Relaxed structures from a DFT study of interstitial O in amorphous In-Ga-Zn oxide (In:Ga:Zn = 1:4:1)

They can include metastable forms and reference structures, such as a clean host or a free molecule. Learned potentials proposed many of the starting structures, and made any amorphous part.

A periodic cell (Ga48In12O103Zn12), relaxed in r2SCAN:
175
Lattice="12.9088 0 0 0 12.9088 0 0 0 12.9088" pbc="T T T"
In 2.83 10.171 0.024
In 1.25 0.178 0.199
O 8.131 1.371 0.196
O 2.055 2.29 0.235
O 10.762 9.366 0.345
O 4.87 10.874 0.495
Ga 7.328 4.076 0.621
O 6.803 5.909 0.643
O 12.459 1.326 0.663
Ga 6.226 9.698 0.909
Zn 10.924 0.157 1.041
O 12.78 3.868 0.952
Ga 0.776 5.479 1.109
O 7.813 10.702 1.093
O 12.798 11.528 1.145
Ga 4.51 12.586 1.086
O 10.143 2.148 1.244
Ga 8.89 6.583 1.304
O 2.714 12.281 1.393
O 4.205 6.725 1.513
O 4.089 3.317 1.557
In 11.854 8.038 1.566
O 8.881 4.758 1.68
Ga 11.724 2.735 2.042
O 6.955 2.837 1.98
Ga 2.315 2.972 2.019
O 2.366 9.583 1.969
Ga 8.516 1.761 2.114
O 0.605 6.96 2.139
O 7.721 7.763 2.131
Ga 6.004 6.964 2.157
O 10.273 7.099 2.446
O 5.433 8.854 2.401
Ga 0.831 10.582 2.492
O 4.774 0.506 2.715
O 1.701 4.613 2.653
O 9.328 12.845 2.659
Ga 8.404 11.147 2.867
Zn 3.576 5.523 3.046
Ga 3.647 8.863 3.063
O 1.85 1.647 3.243
In 5.287 2.616 3.19
O 11.355 4.111 3.249
O 12.721 9.202 3.156
O 11.889 1.357 3.44
Ga 9.531 4.365 3.381
Zn 2.88 12.881 3.453
O 5.606 6.016 3.649
O 8.964 2.589 3.774
O 2.865 7.331 3.84
O 9.405 9.991 3.824
O 6.84 11.236 3.816
Ga 0.873 7.749 3.854
O 1.376 11.656 3.853
In 8.97 7.902 3.962
Ga 10.584 0.221 4.129
Zn 0.143 4.708 4.072
O 3.961 3.879 4.16
Zn 5.695 12.631 4.298
Zn 6.119 9.534 4.43
O 4.178 10.019 4.418
Ga 0.499 1.613 4.508
O 8.792 5.697 4.454
O 11.477 11.599 4.562
O 12.785 6.453 4.789
O 6.191 1.546 4.865
O 7.155 8.053 5.094
O 0.498 3.243 5.338
Ga 6.008 6.585 5.347
O 3.972 12.739 5.322
Ga 0.352 11.444 5.399
O 10.431 8.294 5.49
O 1.407 8.521 5.498
Ga 10.598 10.16 5.471
In 8.07 1.897 5.637
O 9.657 0.557 5.663
O 0.424 0.387 5.912
Ga 3.923 4.359 5.926
Ga 2.885 7.427 5.852
Ga 3.539 10.988 5.865
Ga 11.652 7.088 6.055
O 4.692 7.665 6.092
Ga 8.862 5.382 6.249
O 5.601 5.007 6.346
O 2.536 5.602 6.289
O 12.332 10.207 6.495
O 1.863 10.959 6.547
Zn 4.465 1.328 6.554
O 8.225 3.689 6.552
O 10.605 5.668 6.633
O 3.176 2.895 6.758
O 9.452 10.837 6.839
Ga 1.403 3.375 6.927
Ga 0.991 9.388 7.237
O 4.717 10.441 7.175
Ga 9.836 12.587 7.366
O 7.647 6.052 7.489
O 5.83 2.422 7.585
Ga 6.717 4.126 7.69
O 12.441 7.51 7.738
O 2.392 8.052 7.723
Zn 5.212 8.599 7.679
Ga 0.263 0.386 7.762
O 8.573 1.005 7.996
O 0.328 4.508 8.006
Zn 11.211 4.752 8.125
O 11.455 0 8.216
O 0.99 2.058 8.228
In 1.416 6.264 8.195
O 4.303 0.357 8.502
O 11.034 2.924 8.6
In 8.508 10.065 8.626
O 9.455 8.113 8.747
Ga 4.943 11.515 8.667
O 6.796 11.555 8.706
O 6.902 8.713 8.835
Ga 7.892 7.111 8.946
O 1.452 12.541 8.936
Ga 9.336 2.378 9.023
Ga 11.155 7.512 9.097
Ga 5.182 1.93 9.232
O 8.165 3.747 9.162
O 1.161 9.732 9.209
O 5.74 4.455 9.341
O 2.873 5.179 9.305
O 4.662 7.588 9.344
O 9.343 11.825 9.347
Ga 12.716 2.962 9.394
Zn 2.476 1.12 9.596
Ga 7.749 12.863 9.59
Ga 4.528 5.777 9.706
O 10.927 5.795 9.737
In 2.861 8.646 9.803
O 4.322 10.319 9.962
O 6.666 1.406 10.221
Ga 1.069 11.269 10.168
O 1.23 7.077 10.289
O 12.489 1.272 10.378
O 3.766 2.308 10.382
In 10.914 12.693 10.395
O 7.41 6.23 10.531
Zn 5.783 9.193 10.482
O 9.482 1.376 10.619
Ga 7.193 4.23 10.639
O 11.457 8.363 10.708
O 0.485 3.85 10.834
Zn 1.791 5.193 10.893
O 12.314 11.306 10.969
O 0.819 1.257 11.166
O 8.738 9.711 11.173
O 7.39 12.176 11.433
O 4.742 6.012 11.582
Ga 0.124 7.768 11.565
In 10.707 5.267 11.747
O 2.063 11.634 11.694
O 11.135 3.257 11.839
Ga 9.937 8.527 11.803
O 3.211 8.404 11.935
Ga 6.728 0.906 12.032
O 8.608 4.044 12.011
Ga 6.409 6.774 11.981
O 6.142 3.501 12.088
Ga 9.544 2.385 12.247
Ga 0.083 2.783 12.336
O 6.258 8.584 12.284
Ga 8.619 11.162 12.325
In 4.125 2.77 12.423
O 9.456 6.865 12.452
O 10.291 11.985 12.496
Ga 12.069 10.541 12.627
O 5.04 0.856 12.714
O 12.312 6.433 12.703
O 0.522 9.193 12.654
O 2.156 5.526 12.753
Ga 3.505 6.777 12.764

A periodic cell (Ga48In12O103Zn12), relaxed in HSE06:
175
Lattice="12.9088 0 0 0 12.9088 0 0 0 12.9088" pbc="T T T"
In 2.824 10.166 0
In 1.253 0.18 0.193
O 8.134 1.391 0.192
O 2.062 2.283 0.225
O 10.819 9.346 0.354
O 4.853 10.875 0.494
Ga 7.327 4.075 0.61
O 6.816 5.914 0.642
O 12.471 1.325 0.662
Ga 6.213 9.706 0.9
Zn 10.927 0.164 1.018
O 12.814 3.855 0.966
Ga 0.785 5.483 1.107
O 7.803 10.7 1.107
O 12.825 11.522 1.128
Ga 4.503 12.583 1.09
O 10.154 2.133 1.235
Ga 8.875 6.577 1.312
O 2.709 12.308 1.391
O 4.086 3.285 1.549
O 4.216 6.722 1.497
In 11.834 8.02 1.606
O 8.883 4.757 1.675
Ga 11.726 2.734 2.037
O 6.959 2.843 1.975
Ga 2.308 2.971 2.006
O 2.383 9.602 1.95
Ga 8.522 1.771 2.101
O 7.716 7.751 2.147
O 0.574 6.942 2.156
Ga 6 6.97 2.156
O 5.428 8.86 2.392
O 10.251 7.097 2.463
Ga 0.848 10.585 2.478
O 1.719 4.618 2.643
O 4.769 0.502 2.716
O 9.309 12.852 2.676
Ga 8.395 11.149 2.878
Zn 3.58 5.528 3.042
Ga 3.647 8.876 3.058
O 12.743 9.202 3.141
O 1.836 1.665 3.249
In 5.29 2.608 3.175
O 11.364 4.116 3.231
O 11.878 1.363 3.443
Ga 9.546 4.386 3.368
Zn 2.869 12.9 3.446
O 5.593 6.034 3.648
O 8.987 2.609 3.746
O 2.857 7.348 3.826
O 9.396 9.986 3.826
O 6.844 11.241 3.838
O 1.369 11.658 3.845
Ga 0.874 7.752 3.861
In 8.957 7.902 3.974
Ga 10.575 0.226 4.13
Zn 0.143 4.72 4.071
O 3.99 3.878 4.155
Zn 5.699 12.648 4.302
Zn 6.117 9.538 4.427
O 4.174 10.021 4.415
Ga 0.485 1.621 4.51
O 8.8 5.688 4.464
O 11.463 11.608 4.572
O 6.23 1.558 4.819
O 12.782 6.464 4.799
O 7.147 8.045 5.094
O 0.483 3.246 5.34
Ga 5.994 6.585 5.345
O 3.977 12.747 5.33
Ga 0.349 11.448 5.389
O 10.429 8.295 5.486
O 1.417 8.522 5.498
Ga 10.596 10.159 5.468
In 8.089 1.932 5.569
O 9.65 0.583 5.665
Ga 2.885 7.426 5.847
O 0.413 0.389 5.909
Ga 3.919 4.356 5.917
Ga 3.543 10.995 5.858
Ga 11.636 7.08 6.062
O 4.686 7.666 6.09
O 5.595 5.009 6.346
Ga 8.856 5.364 6.256
O 2.544 5.609 6.281
O 12.34 10.204 6.479
O 1.866 10.964 6.529
Zn 4.407 1.319 6.595
O 8.202 3.676 6.553
O 10.597 5.654 6.634
O 3.144 2.902 6.739
O 9.454 10.849 6.834
Ga 1.378 3.374 6.931
Ga 1.004 9.4 7.224
O 4.718 10.446 7.165
Ga 9.83 12.598 7.359
O 7.66 6.04 7.499
O 5.783 2.426 7.606
Ga 6.697 4.114 7.694
O 12.423 7.492 7.741
O 2.379 8.048 7.721
Zn 5.208 8.603 7.674
Ga 0.247 0.386 7.758
O 8.583 0.975 8.04
O 0.335 4.517 8.012
Zn 11.226 4.766 8.137
O 11.443 0 8.216
O 0.96 2.059 8.229
In 1.42 6.267 8.191
O 4.299 0.335 8.511
O 11.019 2.941 8.625
In 8.506 10.059 8.593
O 9.455 8.122 8.748
Ga 4.947 11.5 8.663
O 6.798 11.537 8.711
O 6.91 8.709 8.827
Ga 7.898 7.111 8.945
O 1.432 12.548 8.935
Ga 9.33 2.364 9.041
Ga 11.151 7.52 9.105
Ga 5.185 1.884 9.249
O 8.14 3.712 9.167
O 1.181 9.746 9.193
O 5.752 4.499 9.338
O 2.873 5.203 9.312
O 4.652 7.601 9.338
Ga 12.695 2.942 9.41
O 9.345 11.783 9.37
Zn 2.454 1.12 9.619
Ga 7.759 12.831 9.596
Ga 4.527 5.794 9.706
O 10.917 5.806 9.748
In 2.853 8.645 9.796
O 4.317 10.311 9.949
O 6.668 1.366 10.229
Ga 1.067 11.271 10.164
O 1.22 7.084 10.279
O 12.479 1.265 10.408
O 3.779 2.279 10.398
In 10.909 12.672 10.391
O 7.428 6.244 10.539
Zn 5.772 9.179 10.473
O 9.513 1.373 10.637
Ga 7.189 4.246 10.636
O 11.461 8.356 10.717
O 0.498 3.824 10.832
Zn 1.77 5.201 10.887
O 12.314 11.301 10.963
O 0.795 1.239 11.159
O 8.743 9.683 11.227
O 7.413 12.162 11.446
O 4.753 6.035 11.574
Ga 0.129 7.766 11.57
In 10.715 5.283 11.749
O 2.061 11.641 11.691
Ga 9.959 8.519 11.828
O 11.142 3.288 11.869
O 3.22 8.409 11.919
Ga 6.749 0.879 12.037
O 8.602 4.044 12.007
Ga 6.419 6.778 11.985
O 6.132 3.523 12.082
Ga 9.552 2.402 12.242
Ga 0.094 2.783 12.345
O 6.249 8.585 12.286
Ga 8.631 11.144 12.342
In 4.145 2.74 12.429
O 9.479 6.861 12.477
O 10.297 11.968 12.502
O 0.571 9.207 12.606
Ga 12.108 10.527 12.62
O 5.069 0.847 12.729
O 2.15 5.559 12.743
O 12.319 6.433 12.704
Ga 3.515 6.786 12.753

A periodic cell (Ga48In12O103Zn12, charge -1, net moment 1 μB), relaxed in r2SCAN:
175
Lattice="12.9088 0 0 0 12.9088 0 0 0 12.9088" pbc="T T T"
In 1.267 0.246 0.24
O 8.099 1.248 0.281
O 10.907 9.275 0.382
O 4.835 10.895 0.467
Ga 7.107 4.078 0.643
O 6.698 5.946 0.608
O 12.598 4.083 0.732
O 12.509 1.402 0.818
Ga 6.242 9.784 0.852
Ga 0.971 5.385 0.956
O 7.846 10.716 1.126
Ga 4.491 12.59 1.121
Zn 10.937 0.263 1.172
O 12.873 11.528 1.174
O 10.13 2.184 1.32
Ga 9.008 6.473 1.29
O 4.23 7.08 1.436
In 11.952 7.833 1.535
O 2.706 12.373 1.485
O 3.769 2.754 1.65
O 8.646 4.728 1.754
O 6.828 2.776 1.948
O 2.43 9.596 1.882
Ga 8.477 1.718 2.141
Ga 11.851 2.859 2.148
O 2.437 4.749 2.063
Ga 6.113 7.064 2.078
O 7.865 7.713 2.073
O 0.672 6.673 2.219
O 5.598 8.947 2.41
O 10.357 6.974 2.476
Ga 0.864 10.492 2.474
O 9.31 12.815 2.727
O 4.943 0.345 2.759
Ga 2.394 3.075 2.945
Ga 3.734 8.83 2.904
Ga 8.434 11.113 2.913
Zn 3.757 5.747 3.004
O 0.551 3.251 3.144
O 12.814 9.029 3.057
In 5.271 2.43 3.219
O 11.031 4.072 3.344
Ga 9.242 4.272 3.443
O 11.821 1.257 3.501
O 5.635 6.05 3.534
Zn 2.915 12.702 3.562
O 8.676 2.514 3.844
O 2.926 7.361 3.811
O 9.438 9.935 3.842
O 2.186 1.503 3.922
Ga 0.908 7.594 3.869
In 9.034 7.851 3.94
O 1.397 11.483 3.887
O 6.937 11.186 3.962
O 3.878 3.825 4.103
Ga 10.561 0.153 4.212
O 4.181 9.897 4.402
Zn 5.747 12.527 4.406
Ga 0.432 1.681 4.54
Zn 12.544 4.525 4.452
O 8.652 5.668 4.545
Zn 6.141 9.487 4.455
O 11.469 11.523 4.595
O 12.767 6.362 4.848
O 6.082 1.5 5.001
O 7.208 8.001 5.045
Ga 6.108 6.512 5.282
Ga 0.361 11.411 5.42
O 4.032 12.597 5.367
O 10.438 8.258 5.522
O 1.393 8.435 5.484
Ga 10.594 10.126 5.529
O 9.617 0.502 5.739
O 0.184 3.097 5.716
In 7.994 1.821 5.797
Ga 2.991 7.498 5.798
O 0.391 0.321 5.943
Ga 3.913 4.351 5.92
Ga 3.571 10.863 5.872
Ga 11.679 7.087 6.103
O 4.808 7.606 6.064
O 5.662 4.902 6.213
O 2.643 5.677 6.212
Ga 8.919 5.346 6.324
Zn 4.472 1.309 6.505
O 12.348 10.183 6.53
O 8.292 3.648 6.628
O 1.904 10.886 6.567
O 10.662 5.636 6.696
O 3.148 2.893 6.756
O 9.522 10.82 6.942
Ga 1.366 3.315 7.078
O 4.844 10.377 7.13
Ga 0.983 9.348 7.243
O 7.653 6.033 7.516
Ga 9.875 12.585 7.465
O 5.888 2.417 7.591
Zn 5.374 8.549 7.63
Ga 6.75 4.131 7.715
O 12.508 7.579 7.73
O 2.483 8.126 7.667
Ga 0.272 0.379 7.754
O 0.432 4.629 7.973
O 8.583 1.002 8.064
In 1.531 6.319 8.094
Zn 11.402 4.697 8.166
O 11.483 0.082 8.32
O 4.374 0.308 8.409
O 0.95 2.038 8.397
Ga 5.06 11.489 8.596
O 11.025 2.9 8.687
O 9.518 8.08 8.757
In 8.629 10.056 8.758
O 6.897 11.548 8.759
O 6.995 8.712 8.872
Ga 7.957 7.084 8.98
O 1.437 12.528 8.962
Ga 9.312 2.402 9.103
Ga 11.23 7.506 9.098
Ga 5.242 1.863 9.209
O 8.108 3.729 9.233
O 2.926 5.167 9.224
O 1.178 9.735 9.238
O 5.738 4.5 9.322
O 4.72 7.615 9.268
Zn 2.594 1.002 9.494
O 9.44 11.843 9.452
Ga 12.588 2.669 9.639
Ga 4.538 5.823 9.683
O 11.015 5.802 9.725
In 2.947 8.713 9.717
Ga 7.836 12.858 9.691
O 4.378 10.373 9.925
O 1.323 7.11 10.185
Ga 1.018 11.267 10.203
O 6.655 1.349 10.293
O 3.781 2.235 10.264
Zn 5.829 9.244 10.451
In 11.001 12.841 10.509
O 7.469 6.224 10.559
O 9.386 1.355 10.688
Ga 7.08 4.2 10.695
Zn 1.736 5.14 10.722
O 11.542 8.386 10.682
O 0.258 3.971 10.827
O 12.581 1.296 10.891
O 12.259 11.272 10.96
O 8.874 9.674 11.248
Ga 0.298 7.937 11.443
O 4.79 6.145 11.517
O 7.426 12.098 11.495
In 11.18 5.264 11.735
O 2.056 11.797 11.668
O 10.963 3.246 11.801
Ga 10.066 8.449 11.845
O 3.249 8.493 11.833
Ga 6.452 6.846 11.946
Ga 6.695 0.804 12.096
O 5.841 3.564 12.132
O 8.327 3.911 12.106
O 6.325 8.66 12.247
Ga 9.427 2.409 12.344
Ga 12.863 2.707 12.308
In 3.907 2.664 12.373
Ga 8.72 11.146 12.383
O 1.858 2.151 12.467
O 2.253 5.575 12.523
O 9.689 6.738 12.477
O 0.671 9.368 12.514
O 12.559 6.624 12.65
O 10.376 11.981 12.64
O 4.984 0.819 12.699
Ga 3.539 6.872 12.672
Ga 12.07 10.594 12.673
In 2.79 10.232 12.841

A periodic cell (Ga48In12O103Zn12, charge -1, net moment 1 μB), relaxed in HSE06:
175
Lattice="12.9088 0 0 0 12.9088 0 0 0 12.9088" pbc="T T T"
In 1.284 0.249 0.245
O 8.096 1.28 0.286
O 10.958 9.259 0.383
O 4.834 10.911 0.477
Ga 7.092 4.085 0.64
O 6.669 5.944 0.616
O 12.536 1.402 0.825
O 12.677 4.057 0.76
Ga 6.239 9.793 0.846
Zn 10.946 0.278 1.147
Ga 1.095 5.279 1.068
O 7.844 10.717 1.13
Ga 4.505 12.603 1.134
O 0.003 11.516 1.156
O 10.145 2.173 1.319
Ga 9.011 6.479 1.288
O 4.217 7.119 1.434
In 11.971 7.768 1.523
O 2.724 12.435 1.508
O 3.771 2.67 1.665
O 8.647 4.734 1.738
O 2.453 9.625 1.861
O 6.828 2.796 1.954
O 2.606 4.595 1.996
Ga 8.49 1.725 2.136
Ga 6.113 7.069 2.083
O 7.864 7.698 2.08
Ga 11.885 2.857 2.154
O 0.676 6.614 2.224
O 5.603 8.947 2.398
O 10.351 6.983 2.47
Ga 0.868 10.472 2.463
O 4.981 0.392 2.748
O 9.295 12.821 2.745
Ga 3.731 8.811 2.88
Ga 8.429 11.114 2.917
Ga 2.406 3.065 3.042
Zn 3.757 5.752 2.962
O 12.84 8.992 3.012
O 0.568 3.271 3.184
In 5.335 2.437 3.271
O 11.035 4.062 3.328
Ga 9.253 4.284 3.422
O 11.82 1.262 3.516
O 5.621 6.045 3.525
Zn 2.885 12.7 3.567
O 8.669 2.533 3.83
O 2.915 7.35 3.796
Ga 0.903 7.569 3.858
In 9.033 7.851 3.937
O 9.422 9.933 3.85
O 1.372 11.469 3.878
O 2.159 1.49 3.969
O 6.934 11.182 3.96
O 3.916 3.758 4.142
Ga 10.557 0.153 4.212
Zn 6.137 9.483 4.438
O 4.172 9.877 4.383
Zn 5.744 12.526 4.393
Zn 12.521 4.522 4.471
O 8.673 5.662 4.541
Ga 0.408 1.678 4.572
O 11.451 11.522 4.601
O 12.75 6.362 4.849
O 6.118 1.481 5.025
O 7.198 7.983 5.025
Ga 6.083 6.514 5.269
O 4.027 12.585 5.343
Ga 0.351 11.404 5.415
O 10.43 8.259 5.516
O 1.389 8.412 5.476
Ga 10.582 10.125 5.53
O 9.624 0.516 5.746
O 0.162 3.089 5.742
In 8.025 1.838 5.777
Ga 2.979 7.48 5.786
Ga 3.57 10.849 5.848
Ga 3.92 4.341 5.945
O 0.366 0.305 5.959
Ga 11.667 7.088 6.102
O 4.791 7.601 6.058
O 5.662 4.911 6.215
O 2.649 5.664 6.215
Ga 8.914 5.342 6.321
Zn 4.464 1.298 6.504
O 12.347 10.173 6.515
O 1.905 10.87 6.542
O 8.279 3.648 6.628
O 10.653 5.635 6.693
O 3.129 2.891 6.765
O 9.522 10.829 6.95
Ga 1.352 3.315 7.091
O 4.85 10.378 7.103
Ga 0.984 9.342 7.224
O 7.667 6.023 7.528
Ga 9.87 12.591 7.472
O 5.862 2.438 7.595
Zn 5.356 8.547 7.625
Ga 6.746 4.136 7.722
O 12.493 7.58 7.724
O 2.467 8.116 7.662
Ga 0.25 0.379 7.766
O 0.436 4.642 7.973
O 8.588 0.993 8.086
In 1.535 6.319 8.104
Zn 11.406 4.713 8.17
O 11.465 0.093 8.337
O 4.388 0.293 8.387
O 0.926 2.038 8.404
Ga 5.067 11.473 8.575
O 11.009 2.926 8.717
O 9.502 8.095 8.75
In 8.618 10.057 8.749
O 6.9 11.539 8.757
O 6.987 8.712 8.868
Ga 7.949 7.091 8.981
O 1.418 12.534 8.967
Ga 9.304 2.397 9.121
Ga 11.217 7.533 9.087
Ga 5.258 1.829 9.196
O 8.08 3.706 9.238
O 1.189 9.757 9.217
O 5.738 4.541 9.319
O 2.912 5.189 9.261
O 4.698 7.627 9.267
Zn 2.595 1 9.463
O 9.435 11.83 9.467
Ga 12.572 2.668 9.65
Ga 4.527 5.84 9.697
O 11.009 5.83 9.718
In 2.926 8.721 9.706
Ga 7.836 12.838 9.693
O 4.37 10.371 9.893
O 3.8 2.21 10.238
O 1.305 7.135 10.174
Ga 1.02 11.268 10.209
O 6.657 1.323 10.291
Zn 5.793 9.219 10.446
In 10.991 12.834 10.522
O 7.459 6.236 10.564
O 9.41 1.374 10.711
Ga 7.063 4.219 10.689
O 11.528 8.421 10.659
O 0.259 3.963 10.826
Zn 1.701 5.181 10.753
O 12.543 1.315 10.911
O 12.269 11.293 10.971
O 8.879 9.669 11.278
Ga 0.268 7.937 11.434
O 4.783 6.168 11.525
O 7.447 12.105 11.506
In 11.162 5.303 11.716
O 2.062 11.804 11.676
O 3.287 8.523 11.807
O 10.964 3.306 11.861
Ga 10.083 8.458 11.86
Ga 6.451 6.851 11.958
Ga 6.714 0.801 12.097
O 5.811 3.579 12.13
O 8.295 3.909 12.101
O 6.317 8.663 12.25
Ga 9.431 2.437 12.35
In 3.92 2.628 12.321
Ga 12.873 2.72 12.313
O 1.885 2.137 12.443
Ga 8.731 11.141 12.393
O 2.202 5.673 12.54
O 9.658 6.752 12.471
O 0.707 9.378 12.457
O 12.486 6.658 12.616
O 10.379 11.979 12.646
O 5.006 0.822 12.707
Ga 3.532 6.91 12.667
Ga 12.105 10.579 12.67
In 2.8 10.235 12.82

A periodic cell (Ga48In12O103Zn12, charge -2), relaxed in r2SCAN:
175
Lattice="12.9088 0 0 0 12.9088 0 0 0 12.9088" pbc="T T T"
In 1.286 0.28 0.227
O 8.121 1.234 0.275
O 10.884 9.313 0.367
O 4.843 10.882 0.449
O 6.667 5.927 0.639
Ga 7.111 4.061 0.666
O 12.606 4.13 0.719
O 12.52 1.425 0.788
Ga 6.245 9.783 0.857
Ga 1.038 5.351 1.109
O 7.85 10.723 1.131
Ga 4.503 12.584 1.117
Zn 10.987 0.25 1.197
O 12.858 11.558 1.172
O 10.143 2.177 1.319
Ga 8.989 6.483 1.289
O 2.708 12.326 1.434
O 4.218 7.152 1.451
In 11.92 7.872 1.532
O 3.802 2.432 1.647
O 8.648 4.731 1.759
O 2.41 9.59 1.875
O 6.854 2.744 1.965
Ga 8.498 1.703 2.147
Ga 11.863 2.866 2.12
O 2.458 4.735 2.089
Ga 6.096 7.077 2.094
O 7.848 7.716 2.082
O 0.604 6.734 2.211
O 5.609 8.972 2.43
O 10.336 6.984 2.471
Ga 0.857 10.509 2.47
O 9.306 12.809 2.74
O 4.982 0.181 2.794
Ga 2.451 3.048 2.821
Ga 3.725 8.812 2.882
Ga 8.442 11.098 2.926
Zn 3.743 5.723 3.002
O 0.568 3.197 3.094
O 12.784 9.075 3.074
In 5.259 2.307 3.186
O 11.056 4.08 3.323
Ga 9.269 4.274 3.44
O 11.832 1.23 3.471
O 5.606 6.08 3.551
Zn 2.953 12.691 3.553
O 8.72 2.513 3.849
O 2.901 7.369 3.812
O 9.473 9.917 3.823
O 2.222 1.495 3.888
Ga 0.884 7.614 3.854
In 9.03 7.843 3.949
O 1.41 11.498 3.878
O 6.996 11.146 4.043
O 3.946 3.764 4.078
Ga 10.571 0.156 4.215
Zn 12.606 4.518 4.397
O 4.17 9.889 4.396
Ga 0.472 1.681 4.483
O 8.669 5.659 4.549
Zn 6.127 9.464 4.465
Zn 5.779 12.467 4.474
O 11.474 11.523 4.593
O 12.767 6.35 4.839
O 6.111 1.456 5.003
O 7.211 7.986 5.065
Ga 6.09 6.512 5.297
Ga 0.368 11.417 5.412
O 4.047 12.587 5.398
O 10.445 8.25 5.525
O 1.366 8.416 5.498
Ga 10.607 10.118 5.524
O 9.632 0.503 5.744
O 0.213 3.093 5.673
In 8.009 1.824 5.786
Ga 2.974 7.478 5.783
O 0.402 0.329 5.922
Ga 3.927 4.319 5.867
Ga 3.571 10.849 5.87
Ga 11.684 7.068 6.099
O 4.792 7.61 6.07
O 5.662 4.902 6.223
O 2.659 5.651 6.209
Ga 8.908 5.344 6.334
Zn 4.476 1.304 6.513
O 12.348 10.193 6.527
O 8.286 3.645 6.641
O 1.903 10.876 6.558
O 10.645 5.645 6.717
O 3.157 2.887 6.75
O 9.527 10.811 6.94
Ga 1.375 3.326 7.046
O 4.847 10.366 7.129
Ga 0.975 9.34 7.235
O 7.642 6.026 7.533
Ga 9.884 12.577 7.464
O 5.88 2.416 7.603
Zn 5.349 8.535 7.649
Ga 0.282 0.4 7.731
Ga 6.736 4.13 7.726
O 12.501 7.58 7.727
O 2.481 8.117 7.667
O 0.425 4.637 7.938
O 8.593 1.008 8.06
In 1.538 6.311 8.106
Zn 11.401 4.72 8.186
O 11.494 0.096 8.305
O 4.383 0.302 8.422
O 0.954 2.057 8.376
Ga 5.07 11.484 8.591
O 11.025 2.916 8.683
O 6.91 11.555 8.738
O 9.494 8.075 8.752
In 8.621 10.055 8.767
O 6.976 8.711 8.889
O 1.441 12.547 8.945
Ga 7.934 7.082 8.996
Ga 9.312 2.414 9.096
Ga 11.216 7.52 9.09
Ga 5.242 1.857 9.225
O 8.1 3.734 9.242
O 1.178 9.756 9.216
O 5.72 4.489 9.343
O 2.899 5.167 9.275
O 4.703 7.6 9.29
O 9.454 11.85 9.433
Zn 2.596 1.003 9.521
Ga 12.602 2.691 9.618
Ga 4.52 5.809 9.721
O 11.01 5.823 9.741
In 2.929 8.72 9.72
Ga 7.849 12.863 9.672
O 4.383 10.369 9.912
O 1.299 7.148 10.179
Ga 1.014 11.285 10.185
O 6.675 1.352 10.289
O 3.794 2.216 10.299
Zn 5.801 9.22 10.477
In 11.009 12.868 10.495
O 7.431 6.214 10.57
O 11.519 8.452 10.643
O 9.397 1.369 10.682
Ga 7.072 4.188 10.711
O 0.251 3.997 10.807
Zn 1.71 5.196 10.782
O 12.588 1.325 10.873
O 12.258 11.3 10.945
O 8.87 9.685 11.238
Ga 0.261 7.965 11.439
O 7.457 12.091 11.473
O 4.749 6.146 11.557
O 2.055 11.831 11.639
O 10.964 3.268 11.81
In 11.173 5.286 11.761
O 3.271 8.546 11.828
Ga 10.062 8.455 11.835
Ga 6.428 6.824 11.974
Ga 6.726 0.784 12.086
O 8.326 3.906 12.119
O 5.846 3.558 12.154
Ga 9.438 2.409 12.349
Ga 12.872 2.746 12.294
O 6.335 8.642 12.262
O 1.857 2.185 12.448
In 3.935 2.615 12.437
Ga 8.739 11.148 12.389
O 9.622 6.757 12.462
O 0.667 9.413 12.483
O 2.146 5.73 12.559
O 12.442 6.719 12.622
O 10.386 12.001 12.639
O 5.015 0.753 12.656
Ga 3.504 6.93 12.696
Ga 12.062 10.623 12.66
In 2.782 10.277 12.846
